Relaxed structures: amorphous Al0.5B0.5O0.6N0.6 on GaN

The learned potential PET-MAD made the insulator by melting and quenching. DFT then relaxed each cell, the stacks only partly.

A periodic stack with two interfaces, and hydrogen caps where the channel is cut (Al34B34Ga120H18N164O45), relaxed in r2SCAN:
415
Lattice="9.5674 5.5237 0 -9.5674 5.5237 0 0 0 47.3351" pbc="T T T"
Ga -6.357 5.446 0.023
Ga 1.551 8.246 0.033
Ga 0 11.024 0.011
Ga -1.623 2.753 0.058
Ga -1.592 8.243 0.193
N -0.014 1.818 0.607
N 4.754 4.621 0.618
N 7.923 4.592 0.578
N -6.349 7.319 0.626
N 3.151 7.334 0.639
N -3.22 7.352 0.564
N 6.337 7.364 0.639
N 1.564 4.519 0.699
N -4.772 4.607 0.671
N -0.042 7.284 0.658
N 1.582 10.097 0.673
N -1.632 4.557 0.758
Ga -3.199 1.848 2.585
Ga 0.002 1.85 2.582
Ga -4.78 4.603 2.597
Ga -1.596 4.6 2.634
Ga 1.59 4.591 2.603
Ga 4.774 4.612 2.574
Ga 7.963 4.615 2.597
Ga 0.006 7.344 2.616
Ga -6.375 7.359 2.579
Ga -3.207 7.354 2.589
Ga 3.19 7.358 2.578
Ga 1.599 10.122 2.604
N 0 0 3.237
N -4.784 2.762 3.237
N -1.595 2.762 3.237
N 1.595 2.762 3.237
N 4.784 2.762 3.237
N -6.378 5.524 3.237
N -3.189 5.524 3.237
N 0 5.524 3.237
N 3.189 5.524 3.237
N 6.378 5.524 3.237
N -1.595 8.286 3.237
N 1.595 8.286 3.237
Ga 0 0 5.194
Ga -4.784 2.762 5.194
Ga -1.595 2.762 5.194
Ga 1.595 2.762 5.194
Ga 4.784 2.762 5.194
Ga -6.378 5.524 5.194
Ga -3.189 5.524 5.194
Ga 0 5.524 5.194
Ga 3.189 5.524 5.194
Ga 6.378 5.524 5.194
Ga -1.595 8.286 5.194
Ga 1.595 8.286 5.194
N -3.189 1.841 5.835
N 0 1.841 5.835
N 3.189 1.841 5.835
N -7.973 4.603 5.835
N -4.784 4.603 5.835
N -1.595 4.603 5.835
N 1.595 4.603 5.835
N 4.784 4.603 5.835
N 7.973 4.603 5.835
N -3.189 7.365 5.835
N 0 7.365 5.835
N 3.189 7.365 5.835
Ga -3.189 1.841 7.792
Ga 0 1.841 7.792
Ga 3.189 1.841 7.792
Ga -7.973 4.603 7.792
Ga -4.784 4.603 7.792
Ga -1.595 4.603 7.792
Ga 1.595 4.603 7.792
Ga 4.784 4.603 7.792
Ga 7.973 4.603 7.792
Ga -3.189 7.365 7.792
Ga 0 7.365 7.792
Ga 3.189 7.365 7.792
N 0 0 8.432
N -4.784 2.762 8.432
N -1.595 2.762 8.432
N 1.595 2.762 8.432
N 4.784 2.762 8.432
N -6.378 5.524 8.432
N -3.189 5.524 8.432
N 0 5.524 8.432
N 3.189 5.524 8.432
N 6.378 5.524 8.432
N -1.595 8.286 8.432
N 1.595 8.286 8.432
Ga 0 0 10.389
Ga -4.784 2.762 10.389
Ga -1.595 2.762 10.389
Ga 1.595 2.762 10.389
Ga 4.784 2.762 10.389
Ga -6.378 5.524 10.389
Ga -3.189 5.524 10.389
Ga 0 5.524 10.389
Ga 3.189 5.524 10.389
Ga 6.378 5.524 10.389
Ga -1.595 8.286 10.389
Ga 1.595 8.286 10.389
N -3.189 1.841 11.029
N 0 1.841 11.029
N 3.189 1.841 11.029
N -7.973 4.603 11.029
N -4.784 4.603 11.029
N -1.595 4.603 11.029
N 1.595 4.603 11.029
N 4.784 4.603 11.029
N 7.973 4.603 11.029
N -3.189 7.365 11.029
N 0 7.365 11.029
N 3.189 7.365 11.029
H -3.189 1.841 12.049
H 0 1.841 12.049
H 3.189 1.841 12.049
H -7.973 4.603 12.049
H -1.595 4.603 12.049
H 4.784 4.603 12.049
H -3.189 7.365 12.049
H 0 7.365 12.049
H 3.189 7.365 12.049
H -3.189 1.841 16.009
H 0 1.841 16.009
H 3.189 1.841 16.009
H -7.973 4.603 16.009
H -1.595 4.603 16.009
H 4.784 4.603 16.009
H -3.189 7.365 16.009
H 0 7.365 16.009
H 3.189 7.365 16.009
N -3.189 1.841 17.029
N 0 1.841 17.029
N 3.189 1.841 17.029
N -7.973 4.603 17.029
N -4.784 4.603 17.029
N -1.595 4.603 17.029
N 1.595 4.603 17.029
N 4.784 4.603 17.029
N 7.973 4.603 17.029
N -3.189 7.365 17.029
N 0 7.365 17.029
N 3.189 7.365 17.029
Ga 0 0 17.669
Ga -4.784 2.762 17.669
Ga -1.595 2.762 17.669
Ga 1.595 2.762 17.669
Ga 4.784 2.762 17.669
Ga -6.378 5.524 17.669
Ga -3.189 5.524 17.669
Ga 0 5.524 17.669
Ga 3.189 5.524 17.669
Ga 6.378 5.524 17.669
Ga -1.595 8.286 17.669
Ga 1.595 8.286 17.669
N 0 0 19.626
N -4.784 2.762 19.626
N -1.595 2.762 19.626
N 1.595 2.762 19.626
N 4.784 2.762 19.626
N -6.378 5.524 19.626
N -3.189 5.524 19.626
N 0 5.524 19.626
N 3.189 5.524 19.626
N 6.378 5.524 19.626
N -1.595 8.286 19.626
N 1.595 8.286 19.626
Ga -3.189 1.841 20.266
Ga 0 1.841 20.266
Ga 3.189 1.841 20.266
Ga -7.973 4.603 20.266
Ga -4.784 4.603 20.266
Ga -1.595 4.603 20.266
Ga 1.595 4.603 20.266
Ga 4.784 4.603 20.266
Ga 7.973 4.603 20.266
Ga -3.189 7.365 20.266
Ga 0 7.365 20.266
Ga 3.189 7.365 20.266
N -3.189 1.841 22.223
N 0 1.841 22.223
N 3.189 1.841 22.223
N -7.973 4.603 22.223
N -4.784 4.603 22.223
N -1.595 4.603 22.223
N 1.595 4.603 22.223
N 4.784 4.603 22.223
N 7.973 4.603 22.223
N -3.189 7.365 22.223
N 0 7.365 22.223
N 3.189 7.365 22.223
Ga 0 0 22.863
Ga -4.784 2.762 22.863
Ga -1.595 2.762 22.863
Ga 1.595 2.762 22.863
Ga 4.784 2.762 22.863
Ga -6.378 5.524 22.863
Ga -3.189 5.524 22.863
Ga 0 5.524 22.863
Ga 3.189 5.524 22.863
Ga 6.378 5.524 22.863
Ga -1.595 8.286 22.863
Ga 1.595 8.286 22.863
N 0 0 24.82
N -4.784 2.762 24.82
N -1.595 2.762 24.82
N 1.595 2.762 24.82
N 4.784 2.762 24.82
N -6.378 5.524 24.82
N -3.189 5.524 24.82
N 0 5.524 24.82
N 3.189 5.524 24.82
N 6.378 5.524 24.82
N -1.595 8.286 24.82
N 1.595 8.286 24.82
Ga -1.584 4.614 25.441
Ga 4.775 4.613 25.432
Ga -3.191 7.362 25.403
Ga 3.183 1.847 25.493
Ga -3.191 1.866 25.476
Ga 0.002 1.869 25.471
Ga -4.791 4.606 25.461
Ga 1.61 4.589 25.465
Ga 7.957 4.602 25.452
Ga 0.021 7.372 25.465
Ga 3.186 7.361 25.529
Ga 1.621 10.108 25.496
N 4.798 4.636 27.323
N -3.169 7.363 27.302
N 3.196 1.879 27.449
N -3.16 1.958 27.423
N 1.631 4.546 27.386
N -4.78 4.646 27.381
N 7.97 4.626 27.44
N -1.523 4.669 27.379
N 0.09 7.404 27.395
N -0.005 1.882 27.485
N -7.928 4.61 27.519
N 3.202 7.362 27.489
Ga 0.018 0.012 27.813
Ga 4.841 2.798 27.899
Ga -3.156 5.555 27.922
Ga 0.127 5.576 27.948
Ga 6.343 5.614 28.025
Ga -1.555 8.234 27.986
Ga -4.79 2.81 28.115
Ga -1.593 2.856 28.079
Ga 3.214 5.486 28.111
Ga 1.626 2.769 28.245
Ga -6.311 5.565 28.156
Ga 1.643 8.267 28.323
O 5.888 5.918 29.716
O -4.208 8.6 29.674
O -3.228 5.307 29.781
N -1.725 7.915 29.79
N -5.042 3.333 29.908
N 3.135 5.01 29.933
N 0.501 5.286 29.947
N -1.496 3.53 30.044
B -0.476 4.386 30.07
N -6.203 5.937 30.069
N 1.291 8.083 30.148
N 1.448 2.281 30.178
B -2.899 8.518 30.24
B -7.157 6.872 30.27
Al 4.937 4.722 30.514
B -2.652 4.287 30.602
B 1.925 4.991 30.626
Al -4.705 5.128 30.881
Al -0.363 7.464 30.902
B 3.995 8.243 30.912
O 6.632 3.83 31.299
B 1.81 7.916 31.467
O -3.297 4.17 31.748
Al 0.622 3.003 32.043
N 1.689 4.657 32.049
N 3.219 7.966 31.991
O -1.402 6.421 32.113
O 4.637 5.348 32.182
O -4.478 6.319 32.297
N 0.801 7.521 32.422
O 3.716 2.74 32.452
O 0.126 1.58 32.768
O 6.883 5.852 32.789
B 5.581 6.221 32.79
B -5.69 6.961 32.762
Al -2.19 9.637 32.839
Al 3.321 4.363 32.943
Al 0.193 5.692 32.866
O -0.536 4.089 33.106
Al -2.858 6.547 33.102
B 3.719 7.602 33.338
O -6.571 6.186 33.401
N 5.101 7.306 33.533
O -3.114 8.284 33.602
N -0.722 10.125 33.677
Al -1.152 0.973 33.769
Al 1.11 7.722 34.21
O 2.851 7.423 34.384
Al -1.561 3.916 34.537
O 0.446 6.14 34.617
N -2.236 2.27 34.693
N 3.826 4.526 34.715
O -2.385 5.662 34.671
B 5.898 7.571 34.833
B 0.108 10.059 34.768
Al 5.628 3.56 35.003
Al -7.303 6.322 34.989
N 2.064 2.699 35.248
B 3.408 3.246 35.338
N -9.003 5.768 35.406
O 0.457 8.801 35.411
O 6.478 5.035 35.483
B 0.931 3.25 35.592
Al 3.856 6.133 35.788
N -5.094 7.974 35.808
N 5.101 7.485 36.011
O -2.352 8.493 36.008
N -0.15 3.895 36.06
B 7.392 4.344 36.195
N -6.062 5.716 36.191
Al -2.319 6.753 36.177
Al 0.436 5.69 36.326
B -5.036 6.643 36.4
B -9.249 5.535 36.839
O 2.126 6.02 36.752
N -1.16 10.358 37.084
N -3.806 6.395 37.236
N -0.747 6.738 37.202
Al -0.07 8.735 37.413
Al -3.652 2.332 37.592
N 4.103 5.26 37.588
O -2.29 3.577 37.742
Al -6.395 4.734 37.651
N 1.26 10.027 37.686
Al -0.552 3.146 37.848
N -0.112 1.268 37.882
B 8.111 6.1 37.851
B 2.783 5.647 37.968
B 5.001 4.428 38.127
O -4.813 3.848 38.222
Al -3.321 4.909 38.271
N 6.862 6.485 38.4
B -1.154 6.909 38.646
N 5.932 3.688 38.706
O 0.368 4.307 38.798
Al -3.655 7.392 38.898
O -6.754 5.942 39.023
Al -8.586 5.703 39.088
N -0.616 8.137 39.127
N 2.231 5.846 39.259
N -2.232 6.133 39.319
B 0.925 5.274 39.604
Al 6.817 5.142 39.658
O -4.796 6.763 40.021
N -0.927 10.388 40.133
B -5.93 6.079 40.157
B -0.645 8.969 40.294
Al 3.169 6.849 40.552
O 0.201 5.766 40.728
O 0.927 0.621 40.846
B -0.578 0.512 40.986
O 5.724 5.071 41.02
N 4.556 7.973 41.037
Al -1.681 5.564 41.062
O 2.041 8.19 41.057
N -1.327 1.506 41.429
O -1.953 3.888 41.36
N -6.358 5.475 41.39
O -0.446 8.451 41.592
Al -6.242 3.7 41.807
B -7.641 5.921 41.834
B -1.98 2.621 41.861
O 2.624 5.925 41.916
Al 0.899 7.06 41.856
B 5.45 7.813 41.996
B 5.547 4.556 42.22
O -2.184 6.624 42.329
B 2.976 4.861 42.707
N -3.151 2.338 42.918
Al -1.669 8.146 42.88
O 6.63 3.944 43.037
N 4.399 4.639 43.076
O -8.029 6.07 43.099
N 2.011 4.043 43.331
O -6.267 3.669 43.536
N 0.625 6.799 43.618
Al 1.095 5.214 44.406
Al 5.58 4.454 44.45
N -0.787 8.671 44.519
B 0.464 7.775 44.598
Al -3.416 2.171 44.709
Al 3.045 3.488 44.711
B -5.843 3.81 44.791
Al -7.798 6.07 44.763
B -0.382 9.889 44.925
N -4.903 2.955 45.44
O 4.749 3.202 45.438
B -1.623 4.434 45.429
O 6.186 5.858 45.39
O 2.1 2.15 45.519
O -1.986 2.996 45.521
O -6.458 5.019 45.485
N -9.414 5.448 45.463
N -0.231 4.721 45.573
O 2.665 5.047 45.588
O -2.654 5.319 45.563
O 1.357 7.984 45.606
Ga 1.597 2.708 47.295
Ga 4.759 2.789 47.3
Ga -0.036 5.388 47.316
Ga -3.17 5.46 47.318
Ga 3.09 5.498 47.317
Ga 6.311 5.573 47.298
Ga 4.721 8.306 47.282

A periodic stack with two interfaces, and hydrogen caps where the channel is cut (Al34B34Ga120H18N164O45), relaxed in r2SCAN:
415
Lattice="9.5674 5.5237 0 -9.5674 5.5237 0 0 0 48.7762" pbc="T T T"
Ga 1.583 2.802 0.005
Ga -3.2 5.468 0.042
Ga 0.092 0.057 0.072
Ga -1.616 2.742 0.118
Ga -6.296 5.448 0.127
Ga -4.742 8.265 0.208
N -3.09 7.403 0.545
N 3.143 7.369 0.507
N -1.535 10.133 0.548
N 3.193 1.855 0.625
N 1.546 4.637 0.579
N 4.784 4.606 0.591
N 0.023 1.894 0.688
N -7.945 4.587 0.691
N -1.639 4.554 0.727
N 6.389 7.279 0.676
N -4.735 4.524 0.764
N 0.028 7.28 0.774
Ga 1.579 4.621 2.55
Ga 3.175 7.373 2.528
Ga -1.591 10.123 2.544
Ga 3.177 1.842 2.615
Ga 0.001 1.853 2.624
Ga -4.77 4.585 2.644
Ga -1.593 4.601 2.625
Ga 4.784 4.622 2.587
Ga -3.153 7.366 2.57
Ga 0.003 7.353 2.636
Ga 6.377 7.354 2.598
Ga 1.596 10.113 2.613
N 0 0 3.237
N -4.784 2.762 3.237
N -1.595 2.762 3.237
N 1.595 2.762 3.237
N 4.784 2.762 3.237
N -6.378 5.524 3.237
N -3.189 5.524 3.237
N 0 5.524 3.237
N 3.189 5.524 3.237
N 6.378 5.524 3.237
N -1.595 8.286 3.237
N 1.595 8.286 3.237
Ga 0 0 5.194
Ga -4.784 2.762 5.194
Ga -1.595 2.762 5.194
Ga 1.595 2.762 5.194
Ga 4.784 2.762 5.194
Ga -6.378 5.524 5.194
Ga -3.189 5.524 5.194
Ga 0 5.524 5.194
Ga 3.189 5.524 5.194
Ga 6.378 5.524 5.194
Ga -1.595 8.286 5.194
Ga 1.595 8.286 5.194
N -3.189 1.841 5.835
N 0 1.841 5.835
N 3.189 1.841 5.835
N -7.973 4.603 5.835
N -4.784 4.603 5.835
N -1.595 4.603 5.835
N 1.595 4.603 5.835
N 4.784 4.603 5.835
N 7.973 4.603 5.835
N -3.189 7.365 5.835
N 0 7.365 5.835
N 3.189 7.365 5.835
Ga -3.189 1.841 7.792
Ga 0 1.841 7.792
Ga 3.189 1.841 7.792
Ga -7.973 4.603 7.792
Ga -4.784 4.603 7.792
Ga -1.595 4.603 7.792
Ga 1.595 4.603 7.792
Ga 4.784 4.603 7.792
Ga 7.973 4.603 7.792
Ga -3.189 7.365 7.792
Ga 0 7.365 7.792
Ga 3.189 7.365 7.792
N 0 0 8.432
N -4.784 2.762 8.432
N -1.595 2.762 8.432
N 1.595 2.762 8.432
N 4.784 2.762 8.432
N -6.378 5.524 8.432
N -3.189 5.524 8.432
N 0 5.524 8.432
N 3.189 5.524 8.432
N 6.378 5.524 8.432
N -1.595 8.286 8.432
N 1.595 8.286 8.432
Ga 0 0 10.389
Ga -4.784 2.762 10.389
Ga -1.595 2.762 10.389
Ga 1.595 2.762 10.389
Ga 4.784 2.762 10.389
Ga -6.378 5.524 10.389
Ga -3.189 5.524 10.389
Ga 0 5.524 10.389
Ga 3.189 5.524 10.389
Ga 6.378 5.524 10.389
Ga -1.595 8.286 10.389
Ga 1.595 8.286 10.389
N -3.189 1.841 11.029
N 0 1.841 11.029
N 3.189 1.841 11.029
N -7.973 4.603 11.029
N -4.784 4.603 11.029
N -1.595 4.603 11.029
N 1.595 4.603 11.029
N 4.784 4.603 11.029
N 7.973 4.603 11.029
N -3.189 7.365 11.029
N 0 7.365 11.029
N 3.189 7.365 11.029
H -3.189 1.841 12.049
H 0 1.841 12.049
H 3.189 1.841 12.049
H -7.973 4.603 12.049
H -1.595 4.603 12.049
H 4.784 4.603 12.049
H -3.189 7.365 12.049
H 0 7.365 12.049
H 3.189 7.365 12.049
H -3.189 1.841 16.009
H 0 1.841 16.009
H 3.189 1.841 16.009
H -7.973 4.603 16.009
H -1.595 4.603 16.009
H 4.784 4.603 16.009
H -3.189 7.365 16.009
H 0 7.365 16.009
H 3.189 7.365 16.009
N -3.189 1.841 17.029
N 0 1.841 17.029
N 3.189 1.841 17.029
N -7.973 4.603 17.029
N -4.784 4.603 17.029
N -1.595 4.603 17.029
N 1.595 4.603 17.029
N 4.784 4.603 17.029
N 7.973 4.603 17.029
N -3.189 7.365 17.029
N 0 7.365 17.029
N 3.189 7.365 17.029
Ga 0 0 17.669
Ga -4.784 2.762 17.669
Ga -1.595 2.762 17.669
Ga 1.595 2.762 17.669
Ga 4.784 2.762 17.669
Ga -6.378 5.524 17.669
Ga -3.189 5.524 17.669
Ga 0 5.524 17.669
Ga 3.189 5.524 17.669
Ga 6.378 5.524 17.669
Ga -1.595 8.286 17.669
Ga 1.595 8.286 17.669
N 0 0 19.626
N -4.784 2.762 19.626
N -1.595 2.762 19.626
N 1.595 2.762 19.626
N 4.784 2.762 19.626
N -6.378 5.524 19.626
N -3.189 5.524 19.626
N 0 5.524 19.626
N 3.189 5.524 19.626
N 6.378 5.524 19.626
N -1.595 8.286 19.626
N 1.595 8.286 19.626
Ga -3.189 1.841 20.266
Ga 0 1.841 20.266
Ga 3.189 1.841 20.266
Ga -7.973 4.603 20.266
Ga -4.784 4.603 20.266
Ga -1.595 4.603 20.266
Ga 1.595 4.603 20.266
Ga 4.784 4.603 20.266
Ga 7.973 4.603 20.266
Ga -3.189 7.365 20.266
Ga 0 7.365 20.266
Ga 3.189 7.365 20.266
N -3.189 1.841 22.223
N 0 1.841 22.223
N 3.189 1.841 22.223
N -7.973 4.603 22.223
N -4.784 4.603 22.223
N -1.595 4.603 22.223
N 1.595 4.603 22.223
N 4.784 4.603 22.223
N 7.973 4.603 22.223
N -3.189 7.365 22.223
N 0 7.365 22.223
N 3.189 7.365 22.223
Ga 0 0 22.863
Ga -4.784 2.762 22.863
Ga -1.595 2.762 22.863
Ga 1.595 2.762 22.863
Ga 4.784 2.762 22.863
Ga -6.378 5.524 22.863
Ga -3.189 5.524 22.863
Ga 0 5.524 22.863
Ga 3.189 5.524 22.863
Ga 6.378 5.524 22.863
Ga -1.595 8.286 22.863
Ga 1.595 8.286 22.863
N 0 0 24.82
N -4.784 2.762 24.82
N -1.595 2.762 24.82
N 1.595 2.762 24.82
N 4.784 2.762 24.82
N -6.378 5.524 24.82
N -3.189 5.524 24.82
N 0 5.524 24.82
N 3.189 5.524 24.82
N 6.378 5.524 24.82
N -1.595 8.286 24.82
N 1.595 8.286 24.82
Ga 0.017 1.825 25.446
Ga -1.604 4.625 25.401
Ga 4.769 4.595 25.438
Ga 0 7.381 25.424
Ga 6.349 7.38 25.423
Ga -1.577 10.116 25.445
Ga -7.969 4.601 25.51
Ga -4.796 4.6 25.483
Ga 1.607 4.592 25.474
Ga -6.358 7.37 25.513
Ga -3.203 7.381 25.483
Ga 3.189 7.369 25.478
N -0.023 7.382 27.335
N -0.027 1.82 27.415
N -3.24 1.916 27.406
N -4.826 4.605 27.403
N -1.616 4.635 27.354
N 4.768 4.656 27.366
N -3.235 7.424 27.429
N 3.176 7.365 27.413
N -1.593 10.11 27.381
N 3.239 1.889 27.476
N 1.606 4.578 27.455
N 1.582 10.125 27.484
Ga -1.608 2.796 27.713
Ga 6.383 5.571 27.816
Ga -0.003 5.537 27.881
Ga 3.194 5.55 28.034
Ga -1.615 8.262 28.021
Ga 1.59 2.725 28.147
Ga -6.376 5.554 28.1
Ga -3.257 5.556 28.052
Ga 1.575 8.238 28.081
Ga 4.802 2.873 28.208
Ga 9.528 5.501 28.162
Ga 4.704 8.33 28.233
O 6.588 5.637 29.668
O -0.183 5.694 29.723
O 1.528 2.336 29.879
N -3.275 5.527 29.885
O -1.495 8.06 29.919
O -6.358 5.568 29.995
O 3.288 5.645 29.969
N 1.359 7.808 29.964
N 4.966 3.666 30.059
N 4.41 8.475 30.079
N -0.074 10.84 30.073
B 6.097 4.537 30.354
B 0.545 6.662 30.465
Al -4.809 4.702 30.558
Al -1.763 6.25 30.576
B 3.848 4.546 30.695
Al -7.929 6.328 30.684
Al -0.071 9.01 30.652
Al 3.084 7.444 30.794
Al 7.908 5.952 30.977
O 6.725 4.468 31.57
N 0.147 6.757 31.786
N -1.826 1.969 31.911
N 3.73 4.337 32.057
Al 5.274 3.337 32.23
O -4.093 4.7 32.268
O -0.006 9.363 32.343
Al -2.557 3.597 32.438
N -1.891 5.427 32.419
O -7.901 6.154 32.357
B -3.301 5.854 32.56
N 2.743 7.257 32.656
B -0.731 6.279 32.849
N -3.721 7.189 32.822
Al 0.924 7.968 33.171
B -1.665 1.693 33.338
Al -8.931 5.238 33.35
Al 3.194 5.532 33.294
B 3.783 7.61 33.686
N -0.812 0.767 34.003
O -2.56 2.708 34.038
O 5.731 3.657 34.004
N -0.413 6.938 34.034
B -3.324 7.851 34.054
N 4.66 6.468 34.153
O 1.542 9.399 34.153
N -5.64 3.278 34.414
O 2.142 5.046 34.634
B -6.802 3.992 34.942
Al 5.553 5.102 35.049
Al -4.094 2.593 35.131
O -2.589 7.406 35.08
B -1.202 7.198 35.21
B -1.075 0.668 35.441
O 7.122 5.764 35.685
B 2.226 5.472 35.846
N -6.897 4.688 36.117
O -0.629 7.333 36.39
N -0.227 0.99 36.529
O -3.808 3.062 36.729
N 5.264 4.723 36.803
B 6.527 5.31 37.083
N 2.527 5.86 37.058
B -7.513 4.493 37.309
O 2.499 3.015 37.457
Al 1.379 1.696 37.599
B -0.997 0.95 37.746
Al 3.648 4.349 37.722
O 1.303 8.819 37.716
B -3.856 3.49 38.032
Al -0.568 7.909 37.995
N 7.434 5.668 38.084
Al 1.973 7.209 38.172
N -7.282 5.58 38.404
O -4.834 6.594 38.442
O -0.733 4.402 38.528
B -5.599 5.475 38.451
N -5.055 4.128 38.628
N -0.426 1.993 38.723
B -1.345 3.231 38.667
O -2.715 3.144 38.775
O 0.418 6.768 38.891
N -2.017 8.374 38.915
Al -3.481 7.346 39.308
O 4.105 4.8 39.401
Al -1.681 10.06 39.536
B -8.07 5.076 39.645
O 3.022 7.241 39.57
Al 0.156 5.251 39.733
N 0.058 10.866 39.774
B -0.452 1.145 39.925
Al 3.652 8.844 40.054
O 1.609 4.837 40.504
Al 3.028 5.739 40.515
N -7.385 4.277 40.593
O -3.102 6.109 40.599
Al 5.22 4.473 40.718
O -4.255 8.283 40.679
N 6.848 5.163 40.947
O -1.217 1.585 41.01
N -0.931 5.104 41.276
O 4.703 8.229 41.281
B 7.211 6.408 41.427
B -2.037 6.021 41.495
B 1.457 9.437 41.797
O 4.155 5.383 41.926
Al -3.897 7.184 41.985
B -3.853 2.897 42.094
B -0.71 4.236 42.24
N 1.454 8.097 42.344
N 6.468 7.162 42.543
O 0.767 10.438 42.46
N -2.211 6.814 42.649
O -3.54 4.098 42.662
O -5.219 7.221 43.016
O -0.654 3.433 43.231
B 0.667 7.572 43.225
Al 5.097 6.041 43.262
Al -1.872 2.253 43.8
B -1.502 6.555 43.891
Al -8.925 5.604 43.961
N -0.133 6.986 44.181
Al -3.521 4.702 44.269
O 6.006 4.868 44.3
Al -5.897 7.109 44.547
N -0.871 1.009 44.74
N 1.884 1.157 44.841
N -2.187 5.761 44.858
N -3.183 2.895 45.025
O -4.941 5.489 45.029
N 4.288 6.668 44.976
Al 7.451 5.235 45.291
O 1.017 9.777 45.283
O -1.279 9.301 45.511
B 5.134 7.674 45.588
N 3.96 3.036 45.73
Al 4.95 4.647 45.783
Al 0.476 1.867 45.907
B 3.129 6.31 45.862
Al 0.288 6.883 45.982
O 2.025 7.009 45.985
B -0.042 9.252 46.024
Al -7.5 5.392 46.167
B -2.081 5.666 46.286
B 2.895 3.682 46.394
B -4.741 5.389 46.442
B -2.883 2.826 46.469
O 1.613 3.145 46.814
N 3.32 5.112 46.764
O 6.364 5.186 46.803
N -4.226 2.511 46.966
O -1.624 2.701 47.013
N -3.384 5.419 46.971
N -0.8 5.816 46.968
N -5.997 5.267 47.103
O 0.698 0.582 47.162
N 0.151 8.493 47.23
Ga -1.335 8.277 48.627
Ga -0.16 5.52 48.722
Ga 3.15 5.514 48.671
Ga 6.41 5.491 48.682
Ga 4.808 8.247 48.743
Ga 1.467 8.294 48.726
